Relaxed structures from a DFT study of the etch step (*Ge)(*Si)SiF2 + HF(g) → (*Ge)SiF3 + *SiH (HF breaking the Si-Si back bond; once the site has reacted with 1 F2) on Si0.5Ge0.5(100)-(2×1), with one F on each dimer atom

They can include metastable forms, forms that only their symmetry keeps from distorting, and reference structures, such as a clean host or a free molecule. Many lattices were held, and may come from another functional. Learned potentials proposed many of the starting structures, and made any amorphous part.

A slab (10 F, 28 Ge, 16 H and 28 Si atoms), relaxed in r2SCAN+rVV10 with the first 32 atoms held:
82
Lattice="11.0667 0 0 0 11.0667 0 0 0 22.5" pbc="T T F"
H 3.598 0.842 6.015
H 9.121 0.841 6.005
H 4.704 1.916 6.021
H 10.257 1.954 6.036
H 0.807 3.582 6.037
H 6.372 3.599 6.016
H 1.93 4.685 6.029
H 7.483 4.721 6.046
H 9.133 6.326 6.044
H 3.584 6.371 6
H 4.724 7.489 6.036
H 10.237 7.505 6.044
H 0.831 9.102 6.049
H 6.342 9.119 6.042
H 1.928 10.234 6.016
H 7.467 10.225 6.018
Ge 2.767 0 6.959
Ge 8.3 0 6.959
Si 0 2.767 6.959
Ge 5.533 2.767 6.959
Ge 2.767 5.533 6.959
Si 8.3 5.533 6.959
Si 0 8.3 6.959
Si 5.533 8.3 6.959
Si 1.383 1.383 8.343
Ge 6.917 1.383 8.343
Si 4.15 4.15 8.343
Ge 9.683 4.15 8.343
Si 1.383 6.917 8.343
Si 6.917 6.917 8.343
Ge 4.15 9.683 8.343
Ge 9.683 9.683 8.343
Si 5.54 0 9.713
Si 2.738 2.8 9.671
Si 0.04 5.519 9.704
Ge 5.533 5.533 9.728
Ge 2.747 8.285 9.745
Si 8.268 8.285 9.686
Ge 0.003 0.041 9.776
Ge 8.335 2.738 9.79
Ge 4.132 1.405 11.032
Ge 9.657 6.888 11.033
Si 1.363 4.12 11.091
Si 6.937 4.159 11.074
Si 1.402 9.7 11.09
Ge 6.912 9.674 11.117
Si 9.712 1.402 11.237
Ge 4.151 6.921 11.216
Ge 5.557 2.814 12.444
Si 8.245 5.52 12.417
Ge 11.053 8.319 12.419
Si 2.774 11.065 12.398
Si 0.057 2.775 12.551
Ge 2.697 5.477 12.574
Si 5.543 8.344 12.581
Ge 8.329 11.034 12.609
Si 1.42 1.295 13.835
Si 6.956 6.914 13.812
Si 4.113 9.757 13.843
Ge 9.704 4.26 13.863
Si 9.777 9.654 13.941
Ge 6.797 1.346 13.952
Ge 4.165 4.116 13.961
Ge 1.312 6.945 13.963
Ge 3.245 2.174 15.124
Ge 8.798 7.799 15.09
Ge 2.258 8.888 15.081
Si 0.501 10.612 15.111
Si 4.973 0.415 15.169
Ge 8.451 2.636 15.187
Si 5.546 5.63 15.17
Si 10.543 6.059 15.19
F 9.716 1.394 15.336
F 4.603 6.621 15.98
F 6.426 4.807 16.208
F 2.746 2.59 16.746
F 10.873 5.627 16.686
F 8.25 8.213 16.698
F 2.679 8.578 16.747
F 0.296 10.9 16.662
F 5.354 11.062 16.657
F 8.217 2.964 16.862

A slab (11 F, 28 Ge, 17 H and 28 Si atoms), relaxed in r2SCAN+rVV10 with the first 32 atoms held:
84
Lattice="11.0667 0 0 0 11.0667 0 0 0 25" pbc="T T F"
H 3.598 0.842 6.015
H 9.121 0.841 6.005
H 4.704 1.916 6.021
H 10.257 1.954 6.036
H 0.807 3.582 6.037
H 6.372 3.599 6.016
H 1.93 4.685 6.029
H 7.483 4.721 6.046
H 9.133 6.326 6.044
H 3.584 6.371 6
H 4.724 7.489 6.036
H 10.237 7.505 6.044
H 0.831 9.102 6.049
H 6.342 9.119 6.042
H 1.928 10.234 6.016
H 7.467 10.225 6.018
Ge 2.767 0 6.959
Ge 8.3 0 6.959
Si 0 2.767 6.959
Ge 5.533 2.767 6.959
Ge 2.767 5.533 6.959
Si 8.3 5.533 6.959
Si 0 8.3 6.959
Si 5.533 8.3 6.959
Si 1.383 1.383 8.343
Ge 6.917 1.383 8.343
Si 4.15 4.15 8.343
Ge 9.683 4.15 8.343
Si 1.383 6.917 8.343
Si 6.917 6.917 8.343
Ge 4.15 9.683 8.343
Ge 9.683 9.683 8.343
Si 2.741 2.8 9.665
Si 0.036 5.524 9.709
Ge 5.531 5.537 9.736
Si 8.261 8.287 9.68
Si 5.536 11.066 9.721
Ge 0.008 0.036 9.769
Ge 8.329 2.743 9.788
Ge 2.755 8.279 9.752
Ge 4.123 1.406 11.038
Ge 9.635 6.891 11.035
Si 1.391 4.137 11.08
Si 6.934 4.16 11.078
Si 1.407 9.701 11.088
Ge 6.896 9.651 11.119
Si 9.713 1.396 11.217
Ge 4.164 6.924 11.239
Ge 5.559 2.805 12.446
Si 8.232 5.52 12.433
Ge 11.05 8.319 12.403
Si 2.774 11.06 12.411
Si 0.081 2.771 12.498
Ge 2.731 5.462 12.601
Si 5.554 8.333 12.631
Ge 8.326 11.016 12.575
Si 1.413 1.315 13.823
Ge 9.754 4.24 13.797
Ge 6.804 1.304 13.916
Si 6.955 6.882 13.894
Ge 1.321 6.963 13.942
Si 9.768 9.658 13.923
Si 4.109 9.765 13.878
Ge 4.216 4.103 14.011
Ge 3.24 2.176 15.126
Ge 8.301 2.796 15.077
Ge 8.857 7.765 15.064
Ge 2.218 8.922 15.088
Si 0.469 10.645 15.097
Si 4.97 0.436 15.184
Si 10.584 6.022 15.159
Si 5.338 5.819 15.252
F 4.113 6.861 15.251
F 7.318 3.916 16.008
F 5.957 8.582 16.177
F 9.228 1.917 16.259
H 6.795 8.536 16.623
F 0.158 11.012 16.614
F 5.336 0.147 16.705
F 10.887 5.578 16.658
F 8.359 8.213 16.731
F 2.734 2.57 16.752
F 5.633 5.612 16.784
F 2.558 8.619 16.774

A slab (11 F, 28 Ge, 17 H and 28 Si atoms), relaxed in r2SCAN+rVV10 with the first 32 atoms held:
84
Lattice="11.0667 0 0 0 11.0667 0 0 0 25" pbc="T T F"
H 3.598 0.842 6.015
H 9.121 0.841 6.005
H 4.704 1.916 6.021
H 10.257 1.954 6.036
H 0.807 3.582 6.037
H 6.372 3.599 6.016
H 1.93 4.685 6.029
H 7.483 4.721 6.046
H 9.133 6.326 6.044
H 3.584 6.371 6
H 4.724 7.489 6.036
H 10.237 7.505 6.044
H 0.831 9.102 6.049
H 6.342 9.119 6.042
H 1.928 10.234 6.016
H 7.467 10.225 6.018
Ge 2.767 0 6.959
Ge 8.3 0 6.959
Si 0 2.767 6.959
Ge 5.533 2.767 6.959
Ge 2.767 5.533 6.959
Si 8.3 5.533 6.959
Si 0 8.3 6.959
Si 5.533 8.3 6.959
Si 1.383 1.383 8.343
Ge 6.917 1.383 8.343
Si 4.15 4.15 8.343
Ge 9.683 4.15 8.343
Si 1.383 6.917 8.343
Si 6.917 6.917 8.343
Ge 4.15 9.683 8.343
Ge 9.683 9.683 8.343
Si 2.74 2.797 9.671
Si 0.039 5.518 9.701
Ge 5.533 5.536 9.734
Ge 2.747 8.288 9.744
Si 8.268 8.285 9.688
Si 5.543 11.063 9.716
Ge 0 0.04 9.777
Ge 8.331 2.738 9.789
Ge 4.131 1.396 11.034
Ge 9.653 6.881 11.033
Si 1.362 4.119 11.084
Si 6.935 4.154 11.075
Si 1.404 9.702 11.091
Ge 6.913 9.671 11.125
Si 9.702 1.397 11.236
Ge 4.162 6.942 11.218
Ge 5.559 2.803 12.443
Si 8.239 5.517 12.421
Ge 11.057 8.312 12.412
Si 2.778 11.058 12.408
Si 0.05 2.77 12.537
Ge 2.703 5.488 12.549
Si 5.546 8.359 12.608
Ge 8.318 11.036 12.624
Si 1.41 1.295 13.821
Si 6.959 6.915 13.829
Ge 4.157 4.127 13.929
Ge 9.705 4.248 13.855
Ge 1.336 6.949 13.949
Si 9.788 9.654 13.935
Si 4.125 9.78 13.879
Ge 6.784 1.347 13.981
Ge 8.861 7.757 15.048
Ge 3.217 2.207 15.097
Ge 2.271 8.887 15.089
Si 0.51 10.61 15.11
Si 4.939 0.467 15.21
Ge 8.462 2.629 15.195
Si 5.574 5.576 15.166
Si 10.59 6.027 15.172
F 9.723 1.371 15.285
F 6.134 8.951 15.92
F 6.519 4.675 16.087
F 4.666 6.463 16.116
H 6.87 8.735 16.484
F 2.707 2.644 16.712
F 10.897 5.608 16.676
F 8.328 8.158 16.722
F 0.287 10.9 16.659
F 5.233 0.239 16.756
F 2.673 8.536 16.753
F 8.304 2.913 16.888

A slab (11 F, 28 Ge, 17 H and 28 Si atoms), relaxed in r2SCAN+rVV10 with the first 32 atoms held:
84
Lattice="11.0667 0 0 0 11.0667 0 0 0 25" pbc="T T F"
H 3.598 0.842 6.015
H 9.121 0.841 6.005
H 4.704 1.916 6.021
H 10.257 1.954 6.036
H 0.807 3.582 6.037
H 6.372 3.599 6.016
H 1.93 4.685 6.029
H 7.483 4.721 6.046
H 9.133 6.326 6.044
H 3.584 6.371 6
H 4.724 7.489 6.036
H 10.237 7.505 6.044
H 0.831 9.102 6.049
H 6.342 9.119 6.042
H 1.928 10.234 6.016
H 7.467 10.225 6.018
Ge 2.767 0 6.959
Ge 8.3 0 6.959
Si 0 2.767 6.959
Ge 5.533 2.767 6.959
Ge 2.767 5.533 6.959
Si 8.3 5.533 6.959
Si 0 8.3 6.959
Si 5.533 8.3 6.959
Si 1.383 1.383 8.343
Ge 6.917 1.383 8.343
Si 4.15 4.15 8.343
Ge 9.683 4.15 8.343
Si 1.383 6.917 8.343
Si 6.917 6.917 8.343
Ge 4.15 9.683 8.343
Ge 9.683 9.683 8.343
Si 2.739 2.803 9.665
Si 0.033 5.521 9.708
Ge 5.533 5.534 9.734
Ge 2.745 8.288 9.742
Si 8.274 8.28 9.689
Si 5.549 11.055 9.714
Ge 11.062 0.044 9.773
Ge 8.331 2.744 9.794
Ge 4.14 1.404 11.011
Si 1.359 4.119 11.084
Si 6.942 4.169 11.085
Ge 9.646 6.879 11.054
Si 1.393 9.701 11.081
Ge 6.925 9.663 11.125
Si 9.704 1.401 11.237
Ge 4.159 6.936 11.212
Si 2.768 0.011 12.366
Ge 5.571 2.792 12.43
Ge 11.058 8.316 12.422
Si 0.049 2.777 12.543
Ge 2.698 5.487 12.55
Si 8.22 5.535 12.462
Si 5.549 8.346 12.597
Ge 8.335 11.027 12.623
Si 1.41 1.287 13.812
Si 4.126 9.798 13.802
Ge 4.151 4.101 13.903
Ge 9.708 4.259 13.869
Si 6.919 6.923 13.893
Ge 6.811 1.348 13.972
Ge 1.322 6.935 13.963
Si 9.78 9.635 13.955
Ge 2.293 8.898 15.025
Ge 3.223 2.189 15.083
Ge 8.803 7.79 15.131
Si 0.508 10.608 15.115
Si 4.949 0.456 15.16
F 9.766 1.352 15.233
Ge 8.496 2.611 15.199
Si 5.603 5.462 15.181
Si 10.552 6.056 15.193
F 6.647 4.488 15.913
F 5.505 8.594 16.064
F 4.729 6.115 16.331
H 4.676 8.49 16.512
F 2.988 8.542 16.642
F 5.247 0.143 16.691
F 2.733 2.614 16.708
F 10.895 5.628 16.688
F 0.325 10.904 16.668
F 8.399 8.187 16.783
F 8.382 2.828 16.905

A slab (11 F, 28 Ge, 17 H and 28 Si atoms), relaxed in r2SCAN+rVV10 with the first 32 atoms held:
84
Lattice="11.0667 0 0 0 11.0667 0 0 0 25" pbc="T T F"
H 3.598 0.842 6.015
H 9.121 0.841 6.005
H 4.704 1.916 6.021
H 10.257 1.954 6.036
H 0.807 3.582 6.037
H 6.372 3.599 6.016
H 1.93 4.685 6.029
H 7.483 4.721 6.046
H 9.133 6.326 6.044
H 3.584 6.371 6
H 4.724 7.489 6.036
H 10.237 7.505 6.044
H 0.831 9.102 6.049
H 6.342 9.119 6.042
H 1.928 10.234 6.016
H 7.467 10.225 6.018
Ge 2.767 0 6.959
Ge 8.3 0 6.959
Si 0 2.767 6.959
Ge 5.533 2.767 6.959
Ge 2.767 5.533 6.959
Si 8.3 5.533 6.959
Si 0 8.3 6.959
Si 5.533 8.3 6.959
Si 1.383 1.383 8.343
Ge 6.917 1.383 8.343
Si 4.15 4.15 8.343
Ge 9.683 4.15 8.343
Si 1.383 6.917 8.343
Si 6.917 6.917 8.343
Ge 4.15 9.683 8.343
Ge 9.683 9.683 8.343
Si 2.739 2.797 9.669
Si 0.037 5.521 9.705
Ge 5.532 5.537 9.733
Ge 2.749 8.286 9.747
Si 8.267 8.285 9.686
Si 5.541 11.063 9.716
Ge 0.005 0.038 9.776
Ge 8.334 2.739 9.788
Ge 4.125 1.393 11.031
Ge 9.648 6.886 11.038
Si 1.369 4.125 11.084
Si 6.938 4.159 11.071
Si 1.405 9.701 11.095
Ge 6.911 9.667 11.12
Si 9.71 1.398 11.23
Ge 4.162 6.936 11.224
Ge 5.563 2.798 12.426
Si 8.231 5.522 12.427
Ge 11.058 8.311 12.416
Si 2.777 11.059 12.417
Si 0.061 2.771 12.531
Ge 2.713 5.476 12.565
Si 5.551 8.354 12.611
Ge 8.329 11.027 12.605
Si 1.412 1.302 13.834
Ge 9.711 4.249 13.838
Ge 6.79 1.333 13.943
Ge 4.186 4.105 13.936
Si 6.954 6.911 13.852
Si 9.785 9.656 13.936
Si 4.123 9.769 13.882
Ge 1.335 6.946 13.954
Ge 3.234 2.196 15.11
Ge 8.437 2.643 15.148
Ge 8.856 7.766 15.059
Ge 2.258 8.89 15.092
Si 0.506 10.613 15.111
Si 4.958 0.454 15.197
Si 5.446 5.691 15.181
Si 10.584 6.026 15.171
F 9.678 1.418 15.461
F 4.317 6.67 15.731
F 6.046 8.766 16.061
F 6.185 5.054 16.428
H 6.845 8.652 16.564
F 5.301 0.198 16.727
F 2.737 2.634 16.728
F 10.895 5.595 16.671
F 8.359 8.192 16.735
F 0.291 10.892 16.663
F 8.075 3.128 16.764
F 2.606 8.591 16.776

A slab (11 F, 28 Ge, 17 H and 28 Si atoms), relaxed in r2SCAN+rVV10 with the first 32 atoms held:
84
Lattice="11.0667 0 0 0 11.0667 0 0 0 25" pbc="T T F"
H 3.598 0.842 6.015
H 9.121 0.841 6.005
H 4.704 1.916 6.021
H 10.257 1.954 6.036
H 0.807 3.582 6.037
H 6.372 3.599 6.016
H 1.93 4.685 6.029
H 7.483 4.721 6.046
H 9.133 6.326 6.044
H 3.584 6.371 6
H 4.724 7.489 6.036
H 10.237 7.505 6.044
H 0.831 9.102 6.049
H 6.342 9.119 6.042
H 1.928 10.234 6.016
H 7.467 10.225 6.018
Ge 2.767 0 6.959
Ge 8.3 0 6.959
Si 0 2.767 6.959
Ge 5.533 2.767 6.959
Ge 2.767 5.533 6.959
Si 8.3 5.533 6.959
Si 0 8.3 6.959
Si 5.533 8.3 6.959
Si 1.383 1.383 8.343
Ge 6.917 1.383 8.343
Si 4.15 4.15 8.343
Ge 9.683 4.15 8.343
Si 1.383 6.917 8.343
Si 6.917 6.917 8.343
Ge 4.15 9.683 8.343
Ge 9.683 9.683 8.343
Si 5.535 0.007 9.741
Si 2.745 2.797 9.671
Si 0.053 5.516 9.687
Ge 5.532 5.53 9.732
Si 8.263 8.292 9.678
Ge 0.002 0.039 9.77
Ge 8.323 2.737 9.791
Ge 2.749 8.277 9.75
Ge 9.699 6.918 10.986
Ge 4.143 1.448 11.078
Si 1.361 4.109 11.075
Si 6.953 4.18 11.081
Ge 6.889 9.637 11.138
Si 1.411 9.709 11.085
Si 9.697 1.385 11.225
Ge 4.14 6.896 11.227
Si 8.326 5.546 12.348
Ge 11.054 8.34 12.415
Si 2.779 11.06 12.405
Si 0.057 2.751 12.519
Ge 5.586 2.872 12.515
Ge 2.67 5.455 12.582
Si 5.532 8.282 12.621
Ge 8.311 11.014 12.602
Si 1.353 1.239 13.823
Ge 9.732 4.25 13.804
Si 7.023 6.851 13.779
Si 4.099 9.725 13.851
Ge 6.795 1.321 13.955
Ge 4.072 4.08 14.031
Ge 1.285 6.941 13.953
Si 9.728 9.621 13.952
H 6.365 5.781 14.574
Ge 3.172 2.084 15.098
Ge 8.355 2.749 15.118
Ge 8.79 7.747 15.106
Ge 2.221 8.883 15.081
Si 0.443 10.578 15.114
Si 4.953 0.39 15.16
Si 10.541 6.024 15.188
F 4.581 6.96 15.674
F 9.522 1.665 15.857
Si 4.239 5.438 15.978
F 7.646 3.618 16.444
F 2.745 5.453 16.487
F 2.767 2.515 16.747
F 10.859 5.571 16.678
F 8.243 8.182 16.708
F 0.233 10.907 16.654
F 5.331 11.061 16.655
F 2.606 8.582 16.761
F 5.19 4.936 17.114

A slab (11 F, 28 Ge, 17 H and 28 Si atoms), relaxed in r2SCAN+rVV10 with the first 32 atoms held:
84
Lattice="11.0667 0 0 0 11.0667 0 0 0 25" pbc="T T F"
H 3.598 0.842 6.015
H 9.121 0.841 6.006
H 4.704 1.916 6.021
H 10.257 1.954 6.036
H 0.807 3.582 6.037
H 6.372 3.599 6.017
H 1.93 4.685 6.029
H 7.483 4.721 6.046
H 9.133 6.326 6.044
H 3.584 6.371 6
H 4.724 7.488 6.036
H 10.237 7.505 6.044
H 0.831 9.102 6.049
H 6.342 9.119 6.042
H 1.928 10.234 6.017
H 7.467 10.225 6.018
Ge 2.767 0 6.959
Ge 8.3 0 6.959
Si 0 2.767 6.959
Ge 5.533 2.767 6.959
Ge 2.767 5.533 6.959
Si 8.3 5.533 6.959
Si 0 8.3 6.959
Si 5.533 8.3 6.959
Si 1.383 1.383 8.343
Ge 6.917 1.383 8.343
Si 4.15 4.15 8.343
Ge 9.683 4.15 8.343
Si 1.383 6.917 8.343
Si 6.917 6.917 8.343
Ge 4.15 9.683 8.343
Ge 9.683 9.683 8.343
Si 5.535 0.006 9.741
Si 2.745 2.797 9.672
Si 0.052 5.517 9.687
Ge 5.532 5.531 9.732
Si 8.263 8.292 9.679
Ge 0.002 0.038 9.772
Ge 8.324 2.736 9.792
Ge 2.749 8.277 9.752
Ge 9.699 6.92 10.986
Ge 4.143 1.447 11.079
Si 1.357 4.107 11.075
Si 6.953 4.181 11.081
Ge 6.888 9.637 11.139
Si 1.411 9.709 11.087
Si 9.696 1.385 11.227
Ge 4.139 6.896 11.229
Si 8.325 5.548 12.347
Ge 11.053 8.341 12.417
Si 2.778 11.061 12.408
Si 0.053 2.752 12.523
Ge 5.587 2.872 12.513
Ge 2.667 5.454 12.579
Si 5.531 8.282 12.623
Ge 8.308 11.015 12.604
Si 1.352 1.24 13.827
Ge 9.724 4.249 13.807
Si 7.024 6.853 13.781
Si 4.098 9.725 13.855
Ge 6.79 1.322 13.957
Ge 4.072 4.08 14.026
Ge 1.282 6.938 13.953
Si 9.727 9.623 13.955
H 6.371 5.781 14.576
Ge 3.171 2.087 15.099
Ge 8.355 2.741 15.124
Ge 8.79 7.75 15.109
Ge 2.218 8.881 15.08
Si 0.442 10.579 15.117
Si 4.95 0.39 15.165
Si 10.538 6.022 15.19
F 4.591 6.954 15.689
F 9.534 1.651 15.838
Si 4.236 5.432 15.977
F 7.659 3.594 16.467
F 2.736 5.457 16.473
F 5.334 0 16.66
F 2.766 2.529 16.746
F 10.855 5.569 16.68
F 8.244 8.179 16.712
F 0.238 10.902 16.66
F 2.607 8.58 16.758
F 5.173 4.917 17.118
